Relaxed crystal structures

RbPb2Br5 (I4/mcm), relaxed in r2SCAN+rVV10:
{"group": "I4/mcm", "cell": {"a": 8.395, "c": 14.414}, "sites": [["Rb", "4a", 0, 0, 0.25], ["Pb", "8h", 0.1636, 0.6636, 0], ["Br", "4c", 0, 0, 0], ["Br", "16l", 0.1548, 0.6548, 0.3629]]}

CsPb2Cl5 (Cmmm), relaxed in r2SCAN+rVV10:
{"group": "Cmmm", "cell": {"a": 16.781, "b": 5.728, "c": 5.575}, "sites": [["Cs", "2c", 0.5, 0, 0.5], ["Pb", "4g", 0.1636, 0, 0], ["Cl", "2a", 0, 0, 0], ["Cl", "4g", 0.3488, 0, 0], ["Cl", "4h", 0.1417, 0, 0.5]]}
